Relaxed point defects in MgCo2 (P63/mmc)

Each is one defect in a periodic cell, named by the atoms that it adds and removes. Nearby atoms may have rearranged, and its site needn't be the most stable one. Unless it was free, the lattice is the bulk crystal's, which may come from another functional.

One interstitial H atom (Co8HMg4, net moment 12.2 μB), relaxed in r2SCAN with the lattice free:
13
Lattice="2.4341 4.216 0 2.4341 -4.216 0 0 0 -7.889" pbc="T T T"
Co 2.433 4.163 -7.875
Mg 2.433 -1.458 -7.344
H 2.433 1.352 -6.575
Co 1.18 0.629 -5.835
Co 3.686 0.629 -5.835
Co 2.433 2.799 -5.835
Mg 2.433 -1.458 -4.377
Co 2.433 4.163 -3.843
Mg 2.433 1.352 -3.445
Co 2.433 -2.839 -1.918
Co 1.238 -0.768 -1.918
Co 3.629 -0.768 -1.918
Mg 2.433 1.352 -0.578
